Relaxed structures from a DFT study of CH3C(C)CCCH3 adsorbed on Ru(10-11)

They can include metastable forms and reference structures, such as a clean host or a free molecule. Learned potentials proposed many of the starting structures, and made any amorphous part.

A slab (C6H6Ru56), relaxed in rev-vdW-DF2 with the first 28 atoms held:
68
Lattice="9.7555 0 0 -4.8777 9.4871 0 0 0 22.5" pbc="T T F"
Ru 3.493 0 6
Ru 8.371 1.355 6
Ru 3.493 2.711 6
Ru -1.385 4.066 6
Ru 3.493 5.421 6
Ru -1.385 6.777 6
Ru 3.493 8.132 6
Ru 0.866 0 6.343
Ru 5.743 1.355 6.343
Ru 0.866 2.711 6.343
Ru 5.744 4.066 6.343
Ru 0.866 5.421 6.343
Ru 5.744 6.777 6.343
Ru 0.866 8.132 6.343
Ru 7.241 0 8.058
Ru 2.363 1.355 8.058
Ru 7.241 2.711 8.058
Ru 2.363 4.066 8.058
Ru -2.515 5.421 8.058
Ru 2.363 6.777 8.058
Ru -2.515 8.132 8.058
Ru 4.614 0 8.401
Ru -0.264 1.355 8.401
Ru 4.614 2.711 8.401
Ru -0.264 4.066 8.401
Ru 4.614 5.421 8.401
Ru -0.264 6.777 8.401
Ru 4.614 8.132 8.401
Ru 6.118 1.357 10.116
Ru 1.213 2.721 10.145
Ru 6.121 4.064 10.149
Ru 1.222 5.42 10.135
Ru 1.222 0.009 10.159
Ru 6.113 6.793 10.159
Ru 1.215 8.134 10.15
Ru 8.35 0.003 10.494
Ru 3.466 1.367 10.488
Ru 8.36 2.698 10.466
Ru 3.473 4.074 10.453
Ru -1.413 5.433 10.485
Ru 3.48 6.782 10.479
Ru -1.401 8.156 10.47
Ru 0.127 4.059 12.133
Ru 0.14 6.787 12.138
Ru 5.016 8.156 12.141
Ru 0.124 9.481 12.132
Ru 0.141 1.388 12.152
Ru 4.981 2.686 12.168
Ru 4.977 5.452 12.169
Ru 2.337 0.009 12.43
Ru 7.194 1.366 12.414
Ru 2.318 5.44 12.443
Ru 2.339 8.138 12.42
Ru 2.377 2.72 12.52
Ru 7.257 4.03 12.529
Ru -2.5 6.834 12.545
C 3.855 4.016 13.326
C 6.031 4.877 13.966
C -2.531 5.57 14.156
C 4.64 4.782 14.286
H -0.628 5.901 15.121
H 2.966 5.704 15.294
C -1.661 5.624 15.375
C 4.047 5.555 15.435
H 4.532 6.536 15.544
H -1.648 4.653 15.897
H -2.054 6.383 16.074
H 4.196 4.989 16.37

A slab (C6H6Ru56), relaxed in rev-vdW-DF2 with the first 28 atoms held:
68
Lattice="9.7555 0 0 -4.8777 9.4871 0 0 0 22.5" pbc="T T F"
Ru 3.493 0 6
Ru 8.371 1.355 6
Ru 3.493 2.711 6
Ru -1.385 4.066 6
Ru 3.493 5.421 6
Ru -1.385 6.777 6
Ru 3.493 8.132 6
Ru 0.866 0 6.343
Ru 5.743 1.355 6.343
Ru 0.866 2.711 6.343
Ru 5.744 4.066 6.343
Ru 0.866 5.421 6.343
Ru 5.744 6.777 6.343
Ru 0.866 8.132 6.343
Ru 7.241 0 8.058
Ru 2.363 1.355 8.058
Ru 7.241 2.711 8.058
Ru 2.363 4.066 8.058
Ru -2.515 5.421 8.058
Ru 2.363 6.777 8.058
Ru -2.515 8.132 8.058
Ru 4.614 0 8.401
Ru -0.264 1.355 8.401
Ru 4.614 2.711 8.401
Ru -0.264 4.066 8.401
Ru 4.614 5.421 8.401
Ru -0.264 6.777 8.401
Ru 4.614 8.132 8.401
Ru 6.087 1.366 10.141
Ru 1.236 2.707 10.139
Ru 6.093 4.082 10.12
Ru 6.066 6.774 10.102
Ru 1.23 8.148 10.139
Ru -3.646 9.483 10.13
Ru 1.221 5.428 10.158
Ru 8.347 0.018 10.492
Ru 3.472 1.355 10.481
Ru 8.349 2.718 10.461
Ru 3.459 4.078 10.475
Ru -1.405 5.442 10.503
Ru 3.459 6.79 10.479
Ru -1.397 8.11 10.506
Ru 5.017 0.032 12.148
Ru 5.007 2.72 12.128
Ru 5.008 5.432 12.136
Ru 5.026 8.127 12.136
Ru 0.128 1.344 12.193
Ru 0.134 4.053 12.221
Ru 0.115 6.797 12.235
Ru 2.327 0.027 12.422
Ru 2.389 2.709 12.434
Ru 2.391 5.44 12.441
Ru 2.344 8.132 12.423
Ru 7.237 1.328 12.496
Ru 7.234 4.063 12.474
Ru -2.549 6.809 12.528
C -1.106 2.645 13.334
C -1.09 4.923 13.749
C -1.043 6.324 13.934
C -0.654 3.654 14.289
H -0.963 8.1 15.165
C -0.942 7.007 15.272
H 0.65 2.474 15.513
C 0.078 3.411 15.573
H 0.763 4.24 15.801
H 0.001 6.732 15.776
H -1.777 6.702 15.927
H -0.643 3.321 16.403

A slab (C6H6Ru56), relaxed in rev-vdW-DF2 with the first 28 atoms held:
68
Lattice="9.7555 0 0 -4.8777 9.4871 0 0 0 22.5" pbc="T T F"
Ru 3.493 0 6
Ru 8.371 1.355 6
Ru 3.493 2.711 6
Ru -1.385 4.066 6
Ru 3.493 5.421 6
Ru -1.385 6.777 6
Ru 3.493 8.132 6
Ru 0.866 0 6.343
Ru 5.743 1.355 6.343
Ru 0.866 2.711 6.343
Ru 5.744 4.066 6.343
Ru 0.866 5.421 6.343
Ru 5.744 6.777 6.343
Ru 0.866 8.132 6.343
Ru 7.241 0 8.058
Ru 2.363 1.355 8.058
Ru 7.241 2.711 8.058
Ru 2.363 4.066 8.058
Ru -2.515 5.421 8.058
Ru 2.363 6.777 8.058
Ru -2.515 8.132 8.058
Ru 4.614 0 8.401
Ru -0.264 1.355 8.401
Ru 4.614 2.711 8.401
Ru -0.264 4.066 8.401
Ru 4.614 5.421 8.401
Ru -0.264 6.777 8.401
Ru 4.614 8.132 8.401
Ru 1.209 0.002 10.14
Ru 6.108 1.372 10.131
Ru 1.23 2.706 10.139
Ru 6.065 4.08 10.101
Ru 6.095 6.77 10.123
Ru 1.235 8.145 10.14
Ru 1.224 5.426 10.157
Ru 8.35 0.009 10.481
Ru 3.469 1.344 10.492
Ru -1.4 2.741 10.502
Ru 3.462 4.064 10.477
Ru -1.406 5.406 10.501
Ru 3.461 6.777 10.475
Ru -1.405 8.133 10.462
Ru 0.136 1.334 12.148
Ru 5.027 2.727 12.138
Ru 5.005 5.421 12.134
Ru 5.008 8.13 12.129
Ru 5.004 0.025 12.192
Ru 0.12 4.059 12.232
Ru 0.136 6.803 12.223
Ru 7.205 1.337 12.423
Ru 2.344 2.716 12.42
Ru 2.389 5.412 12.44
Ru 2.39 8.146 12.435
Ru 2.357 0.039 12.49
Ru 7.21 4.04 12.528
Ru -2.52 6.788 12.474
C -1.111 8.205 13.331
C -1.09 5.929 13.748
C -1.047 4.528 13.934
C -0.659 7.199 14.288
H -0.941 2.752 15.161
C -0.927 3.844 15.27
H 0.629 8.39 15.52
C 0.065 7.448 15.575
H 0.019 4.126 15.764
H 0.758 6.626 15.805
H -1.758 4.142 15.933
H -0.659 7.529 16.403

A slab (C6H6Ru56), relaxed in rev-vdW-DF2 with the first 28 atoms held:
68
Lattice="9.7555 0 0 -4.8777 9.4871 0 0 0 22.5" pbc="T T F"
Ru 3.493 0 6
Ru 8.371 1.355 6
Ru 3.493 2.711 6
Ru -1.385 4.066 6
Ru 3.493 5.421 6
Ru -1.385 6.777 6
Ru 3.493 8.132 6
Ru 0.866 0 6.343
Ru 5.743 1.355 6.343
Ru 0.866 2.711 6.343
Ru 5.744 4.066 6.343
Ru 0.866 5.421 6.343
Ru 5.744 6.777 6.343
Ru 0.866 8.132 6.343
Ru 7.241 0 8.058
Ru 2.363 1.355 8.058
Ru 7.241 2.711 8.058
Ru 2.363 4.066 8.058
Ru -2.515 5.421 8.058
Ru 2.363 6.777 8.058
Ru -2.515 8.132 8.058
Ru 4.614 0 8.401
Ru -0.264 1.355 8.401
Ru 4.614 2.711 8.401
Ru -0.264 4.066 8.401
Ru 4.614 5.421 8.401
Ru -0.264 6.777 8.401
Ru 4.614 8.132 8.401
Ru 6.104 4.08 10.137
Ru 6.101 6.771 10.139
Ru 1.227 8.137 10.131
Ru 1.222 0.009 10.154
Ru 6.097 1.37 10.154
Ru 1.258 2.697 10.16
Ru 1.245 5.447 10.169
Ru 3.484 6.824 10.42
Ru 8.342 0.016 10.487
Ru 3.49 1.328 10.452
Ru -1.392 2.725 10.482
Ru 3.466 4.066 10.465
Ru -1.389 5.427 10.496
Ru -1.407 8.113 10.507
Ru 5.007 0.019 12.146
Ru 0.119 1.343 12.137
Ru 5.023 2.721 12.134
Ru 4.984 5.44 12.109
Ru 4.984 8.133 12.126
Ru 0.118 4.037 12.163
Ru 0.111 6.737 12.268
Ru 2.337 0.019 12.428
Ru 7.218 1.353 12.43
Ru 2.317 8.108 12.414
Ru 2.398 2.685 12.534
Ru 7.192 4.052 12.5
Ru 2.431 5.434 12.501
Ru -2.569 6.876 12.499
C 1.573 4.135 13.708
C -0.532 5.317 13.753
C -1.927 5.556 13.933
C 0.305 4.292 14.359
H 6.163 6.143 15.2
H -1.224 3.064 15.28
C -2.584 5.715 15.287
H 0.443 2.44 15.431
C -0.172 3.35 15.43
H 7.072 4.742 15.799
H -1.976 6.375 15.929
H -0.082 3.833 16.417

A slab (C6H6Ru56), relaxed in rev-vdW-DF2 with the first 28 atoms held:
68
Lattice="9.7555 0 0 -4.8777 9.4871 0 0 0 22.5" pbc="T T F"
Ru 3.493 0 6
Ru 8.371 1.355 6
Ru 3.493 2.711 6
Ru -1.385 4.066 6
Ru 3.493 5.421 6
Ru -1.385 6.777 6
Ru 3.493 8.132 6
Ru 0.866 0 6.343
Ru 5.743 1.355 6.343
Ru 0.866 2.711 6.343
Ru 5.744 4.066 6.343
Ru 0.866 5.421 6.343
Ru 5.744 6.777 6.343
Ru 0.866 8.132 6.343
Ru 7.241 0 8.058
Ru 2.363 1.355 8.058
Ru 7.241 2.711 8.058
Ru 2.363 4.066 8.058
Ru -2.515 5.421 8.058
Ru 2.363 6.777 8.058
Ru -2.515 8.132 8.058
Ru 4.614 0 8.401
Ru -0.264 1.355 8.401
Ru 4.614 2.711 8.401
Ru -0.264 4.066 8.401
Ru 4.614 5.421 8.401
Ru -0.264 6.777 8.401
Ru 4.614 8.132 8.401
Ru 1.231 0.008 10.14
Ru 6.088 1.367 10.134
Ru 1.238 2.702 10.14
Ru 6.094 4.067 10.137
Ru 1.242 5.451 10.146
Ru 6.085 6.78 10.156
Ru 1.217 8.135 10.155
Ru 8.352 0.017 10.497
Ru 3.476 1.346 10.468
Ru 8.356 2.713 10.452
Ru 3.464 4.072 10.487
Ru -1.411 5.434 10.472
Ru 3.486 6.808 10.467
Ru -1.413 8.137 10.496
Ru 4.998 0.012 12.149
Ru 5.006 2.713 12.137
Ru 0.139 4.06 12.101
Ru 5.001 5.424 12.142
Ru 0.139 6.793 12.149
Ru 5.008 8.124 12.148
Ru 0.117 1.366 12.215
Ru -2.532 6.766 12.42
Ru 2.337 8.136 12.43
Ru -2.526 9.473 12.434
Ru 7.204 1.332 12.474
Ru 2.413 2.72 12.499
Ru 7.235 4.084 12.472
Ru 2.361 5.442 12.555
C -1.176 2.665 13.311
C 0.921 3.457 13.886
C -0.081 2.46 14.245
C 2.075 4.181 14.174
H 3.84 4.618 15.344
H 8.899 0.842 15.426
C -0.109 1.643 15.504
C 2.797 4.307 15.485
H 0.874 1.191 15.706
H 2.785 3.351 16.036
H 2.297 5.066 16.111
H -0.373 2.288 16.361
